Relaxed structures: amorphous Co70B24Ta6

A learned potential made each cell by melting and quenching, and DFT then relaxed it at 0 K.

A cell of the glass, with its volume free (24 B, 70 Co and 6 Ta atoms), relaxed in r2SCAN:
100
Lattice="9.9409 0 0 0 9.9409 0 0 0 9.9409" pbc="T T T"
Ta 6.439 2.749 0.143
Co 2.168 3.306 0.145
Co 4.039 1.474 0.378
Co 7.948 0.332 0.54
Co 2.584 6.571 0.617
Co 4.856 7.931 0.683
Ta 9.515 2.309 0.809
Co 4.368 4.206 0.753
Co 6.532 5.63 0.807
Co 7.406 7.939 0.78
Co 0.039 7.69 0.977
Co 1.958 0.924 1.063
Co 0.353 4.792 1.07
Co 5.721 0.097 1.317
B 3.726 9.49 1.435
B 3.348 2.862 1.941
B 5.906 4.334 2.143
Co 1.943 8.689 2.06
Co 4.583 6.207 2.234
B 8.441 8.848 2.226
Co 5.398 2.388 2.329
Co 7.83 3.762 2.255
B 1.034 6.452 2.333
Co 0.019 0.211 2.434
Co 2.425 4.833 2.392
Co 7.582 1.317 2.523
Co 1.423 2.59 2.482
Ta 8.487 6.241 2.472
Co 3.558 0.95 2.817
B 2.727 6.914 2.837
Co 6.487 8.129 2.883
Co 4.154 8.507 3.251
Co 0.112 4.459 3.391
Co 4.393 4.138 3.486
Co 9.924 7.943 3.547
Co 5.847 0.467 3.78
Co 6.378 5.468 3.795
Ta 9.382 2.111 4.085
Co 8.195 9.543 4.197
Co 6.754 2.959 4.322
B 8.258 4.415 4.282
Co 1.831 1.024 4.365
Co 1.452 6.187 4.366
B 5.446 7.243 4.393
Co 2.145 8.468 4.461
Co 3.754 6.15 4.599
Co 4.451 2.221 4.705
Ta 2.163 3.528 4.665
B 0.283 9.767 4.682
B 3.68 0.167 4.787
Co 7.601 7.245 4.805
B 6.202 8.775 5.031
B 7.297 1.258 5.283
B 5.464 4.233 5.252
Co 9.389 5.913 5.311
B 9.904 3.962 5.526
Co 4.125 8.341 5.87
Co 7.224 4.822 6.038
Co 5.358 0.515 6.073
Co 9.822 8.266 6.075
B 7.766 8.855 6.12
Co 8.417 2.842 6.269
Co 5.498 6.328 6.29
Co 9.03 0.57 6.363
Co 3.928 4.131 6.402
Co 1.984 9.712 6.412
Co 3.302 1.713 6.55
Co 0.918 2.233 6.469
Co 2.051 7.222 6.478
Co 1.48 4.87 6.69
Co 5.977 2.728 6.788
B 3.509 5.994 6.77
B 7.134 0.696 7.016
Co 7.922 6.893 7.082
B 0.135 6.565 7.202
Co 6.068 8.588 7.227
Co 9.089 4.86 7.469
B 0.561 9.701 7.733
B 2.283 3.257 7.772
B 7.405 3.751 7.876
Co 3.924 9.798 7.949
B 9.873 1.25 8.322
Co 5.639 4.757 8.343
Co 3.957 7.332 8.265
Co 8.075 1.917 8.411
Co 4.187 2.733 8.438
Ta 8.357 9.021 8.405
Co 0.329 3.244 8.507
Co 1.099 7.898 8.506
Co 5.931 0.755 8.629
Co 1.987 1.262 8.588
Co 3.2 4.991 8.59
Co 6.33 6.933 8.813
Co 0.966 5.6 8.971
Co 8.724 6.54 9.321
B 6.174 8.938 9.44
Co 8.291 4.3 9.646
Co 2.764 8.982 9.698
B 4.568 6.048 9.847
Co 0.351 9.799 9.874

A cell of the glass, with its volume free (24 B, 70 Co and 6 Ta atoms), relaxed in r2SCAN:
100
Lattice="9.9475 0 0 0 9.9475 0 0 0 9.9475" pbc="T T T"
B 8.17 3.641 0.195
Ta 9.145 6.023 0.171
Ta 3.001 9.808 0.244
Co 8.125 8.266 0.316
Co 4.204 5.331 0.378
B 2.177 3.816 0.486
Co 0.05 0.116 0.791
Co 1.412 1.982 0.941
Co 0.183 4.003 0.896
Co 6.342 2.892 0.984
Co 3.059 7.296 1.027
Co 3.801 2.911 1.166
Co 5.187 0.633 1.283
Co 6.127 6.756 1.38
Co 8.809 2.21 1.722
B 9.746 8.211 1.706
B 6.516 8.758 1.805
Co 7.775 4.881 1.869
Co 0.858 6.437 2.104
B 6.979 1.438 2.326
Co 1.642 8.901 2.34
Co 8.22 9.737 2.268
Co 5.337 4.615 2.421
Co 2.94 5.183 2.405
Co 4.335 8.681 2.42
Co 2.919 0.998 2.529
B 4.485 6.545 2.572
Co 8.317 7.146 2.603
Co 5.162 2.135 2.984
Co 0.58 1.035 3.117
Ta 1.263 3.502 3.108
Co 7.342 3.283 3.325
B 3.72 3.532 3.278
Co 2.765 7.266 3.544
B 9.667 9.305 3.515
Co 6.124 9.901 3.493
Co 6.124 7.513 3.597
Co 9.386 5.259 3.745
B 4.214 0.304 3.997
Co 6.909 5.43 4.208
B 1.444 5.733 4.166
Co 0.44 7.653 4.242
Co 8.019 8.71 4.445
Ta 8.133 1.348 4.521
Co 3.287 2.052 4.613
Co 4.583 5.932 4.644
B 8.345 6.793 4.722
B 9.163 3.526 4.78
Co 5.312 3.568 4.772
Co 2.258 9.665 4.803
B 5.405 1.376 4.852
Co 4.425 8.378 5.01
Co 2.918 4.361 5.057
Co 0.825 2.185 5.158
B 7.416 3.604 5.33
Co 0.002 9.913 5.574
B 0.254 6.425 5.72
Co 2.42 6.681 5.802
Co 0.733 4.513 5.869
Co 6.46 9.651 5.892
Co 8.441 5.323 6.081
Co 6.417 7.216 6.091
Co 4.238 0.584 6.295
B 2.476 1.554 6.443
Co 6.346 2.096 6.415
Co 8.858 7.832 6.442
B 4.331 6.858 6.61
B 3.138 8.515 6.556
Co 4.049 2.944 6.789
Co 8.765 3.058 6.839
B 1.992 3.254 6.83
Ta 6.038 4.704 6.908
Co 1.124 8.326 6.907
Co 8.272 0.791 7.165
Co 0.692 1.604 7.364
Co 4.864 8.768 7.618
B 6.238 0.513 7.723
Co 3.019 5.045 7.658
Co 0.483 6.225 7.745
Co 2.44 0.019 7.831
Co 7.804 6.353 8.032
Co 7.228 8.676 8.058
Co 0.629 3.969 8.363
B 8.291 4.315 8.382
Co 5.129 6.471 8.433
B 9.283 7.737 8.436
Co 2.897 7.406 8.452
Co 9.671 9.641 8.493
Co 6.95 2.692 8.556
Co 4.726 1.189 8.803
Co 2.592 2.47 8.767
Co 4.762 3.594 8.967
B 1.156 0.995 9.178
Co 9.298 2.146 9.232
B 6.699 7.028 9.467
Co 6.653 4.941 9.641
Co 1.819 5.638 9.813
Co 0.94 7.959 9.847
Ta 7.336 0.649 9.907
Co 5.415 8.585 9.901

A cell of the glass, with its volume free (24 B, 70 Co and 6 Ta atoms), relaxed in r2SCAN:
100
Lattice="9.9466 0 0 0 9.9466 0 0 0 9.9466" pbc="T T T"
Co 7.504 1.377 0.143
Co 9.242 3.377 0.169
Co 7.511 7.16 0.192
Co 5.485 5.449 0.306
Co 0.022 5.994 0.504
Co 2.331 0.425 1.004
B 2.98 2.539 1.102
Co 3.302 6.023 1.149
Co 5.239 0.31 1.151
Ta 5.37 2.952 1.179
Co 9.47 1.185 1.314
Co 1.375 4.326 1.3
Co 7.71 5.02 1.296
B 7.718 2.945 1.357
Co 5.347 7.66 1.501
Co 0.53 8.936 1.782
Ta 7.519 9.272 1.777
Co 3.181 8.523 2.006
B 7.023 6.741 2.099
Co 3.374 3.971 2.53
B 9.7 5.375 2.469
Co 8.961 7.317 2.48
Co 1.512 6.668 2.636
Co 3.747 1.379 2.71
Ta 1.279 2.184 2.736
Co 9.12 3.48 2.685
B 6.985 3.796 2.811
Co 5.485 5.41 2.785
Co 7.503 1.634 2.876
B 3.808 6.765 2.913
B 4.701 8.268 3.42
Co 5.709 0.065 3.507
Co 1.866 9.866 3.498
Co 9.392 0.063 3.671
Co 5.416 2.848 3.731
Co 1.143 4.545 3.754
Co 7.883 5.573 3.773
Co 6.616 7.739 3.758
B 0.585 8.08 3.804
B 3.764 9.707 3.992
B 9.82 6.306 4.058
B 9.078 2.045 4.236
B 7.528 9.566 4.323
Co 3.273 5.381 4.384
B 4.856 6.745 4.435
Co 2.863 7.88 4.485
B 4.524 1.244 4.689
Co 3.057 2.863 4.656
Co 7.64 3.42 4.708
Co 8.739 7.863 5.039
Co 0.961 1.691 5.142
Co 5.56 4.707 5.186
Co 6.727 1.353 5.274
Co 1.25 6.539 5.531
Co 4.845 8.69 5.481
Co 0.992 9.065 5.525
Co 2.988 0.458 5.824
Co 1.331 4.013 5.927
Co 6.664 6.67 5.87
Co 8.947 0.439 6.072
B 3.62 4.241 6.083
Co 4.932 2.531 6.199
Ta 8.963 5.39 6.162
Co 6.94 9.213 6.341
Co 9.196 2.767 6.358
Co 4.188 6.384 6.351
B 0.995 0.71 6.861
Co 7.01 3.944 6.911
Co 2.705 8.108 7.169
Co 4.761 0.378 7.464
Ta 2.622 2.514 7.454
Co 2.449 5.321 7.478
Co 5.275 8.017 7.584
Co 7.099 1.579 7.669
Co 8.052 7.614 7.68
Co 0.23 8.829 7.655
Co 4.73 4.371 7.819
Co 0.563 6.482 7.921
B 8.218 9.794 7.93
Co 6.339 5.961 8.1
B 8.521 3.167 8.21
B 5.147 2.495 8.281
Co 0.562 4.02 8.263
Co 2.135 0.2 8.409
Co 9.639 1.343 8.416
Co 8.443 5.315 8.747
Co 3.853 6.516 8.874
Co 6.597 9.293 9.106
Co 6.818 3.604 9.239
B 9.304 7.341 9.196
B 5.681 1.158 9.271
Co 3.776 1.577 9.501
B 1.85 5.551 9.456
B 5.615 7.471 9.48
Co 4.101 9 9.473
Co 3.248 4.054 9.662
Co 8.954 9.174 9.696
Co 1.399 2.286 9.83
Ta 1.74 7.926 9.79
B 0.699 0.213 9.855

A cell of the glass, with its volume free (24 B, 70 Co and 6 Ta atoms), relaxed in r2SCAN:
100
Lattice="9.9564 0 0 0 9.9564 0 0 0 9.9564" pbc="T T T"
Ta 0.378 1.061 0.011
Co 5.965 2.12 0.13
Co 9.514 3.655 0.202
Co 0.939 5.778 0.217
Co 8.698 6.769 0.342
B 6.648 6.436 0.441
Co 2.764 7.377 0.39
Co 2.882 1.138 0.491
Co 5.675 4.402 0.519
B 3.791 9.235 0.531
B 7.529 3.43 0.561
B 5.05 0.459 0.686
Co 0.555 8.317 0.671
Co 8.199 1.576 1.035
Co 5.919 8.465 1.01
Co 1.892 3.365 1.088
Co 8.322 9.001 1.156
B 2.117 9.395 1.218
Co 4.817 6.432 1.251
B 0.371 4.641 1.835
Co 4.388 2.398 1.865
Co 8.229 4.789 1.998
Co 6.538 0.536 2.193
Co 3.874 4.475 2.326
Co 2.192 5.992 2.317
Co 9.843 6.603 2.305
Co 6.672 3.02 2.401
Co 7.242 6.957 2.426
Co 3.583 7.996 2.428
Co 3.947 0.239 2.514
Co 9.63 2.725 2.489
B 6.016 4.992 2.451
Co 1.535 0.991 2.566
Co 1.306 8.414 2.934
Co 9.088 0.428 3.075
B 7.566 8.908 3.054
Co 1.629 3.865 3.385
Co 5.608 8.611 3.378
Co 5.026 6.303 3.647
B 5.21 3.731 3.692
B 8.611 6.087 3.751
Co 5.521 1.518 3.991
B 2.563 9.651 4.042
Co 7.018 4.865 4.233
Co 9.147 8.144 4.151
B 0.822 9.788 4.268
Ta 3.236 2.189 4.403
Co 0.959 6.128 4.438
Co 9.433 4.206 4.463
Co 2.956 7.367 4.488
Co 0.618 1.988 4.608
Ta 7.861 2.232 4.698
Co 3.573 4.822 4.75
Co 6.953 7.309 4.834
Co 7.118 9.752 4.881
Co 4.269 9.499 5.018
B 4.956 7.611 5.198
Co 5.518 3.468 5.637
Co 9.471 0.181 5.699
Co 8.812 6.173 5.684
Co 1.596 4.1 5.87
Co 2.099 0.178 6.025
B 2.404 6.054 5.969
Co 5.655 5.819 6.123
Ta 0.766 7.924 6.315
Co 5.492 1.085 6.354
B 1.679 2.147 6.365
B 9.794 4.625 6.634
Co 8.214 8.277 6.631
Co 7.678 4.342 6.692
B 6.955 2.484 6.844
Co 3.591 7.63 6.75
Co 5.893 8.569 6.802
Co 9.675 2.497 6.859
Co 3.642 2.587 6.924
B 3.965 9.71 7.009
Co 7.797 0.638 7.163
Co 3.739 4.909 7.244
B 7.275 6.427 7.188
B 0.441 0.369 7.497
Co 1.838 6.264 7.888
Co 9.272 6.104 7.968
Co 5.684 3.649 8.092
Co 2.049 1.456 8.178
B 6.209 1.574 8.162
B 9.136 4.062 8.195
Ta 1.465 3.818 8.438
Co 5.481 6.046 8.528
Co 4.442 0.767 8.632
B 3.594 6.754 8.579
Ta 2.255 9.02 8.596
Co 9.305 9.015 8.641
Co 7.921 2.566 8.676
Co 7.19 7.707 8.797
B 0.496 7.386 8.856
Co 4.778 8.341 8.956
Co 7.555 5.006 9.173
Co 6.943 0.061 9.372
Co 3.803 2.976 9.362
Co 3.316 5.144 9.85
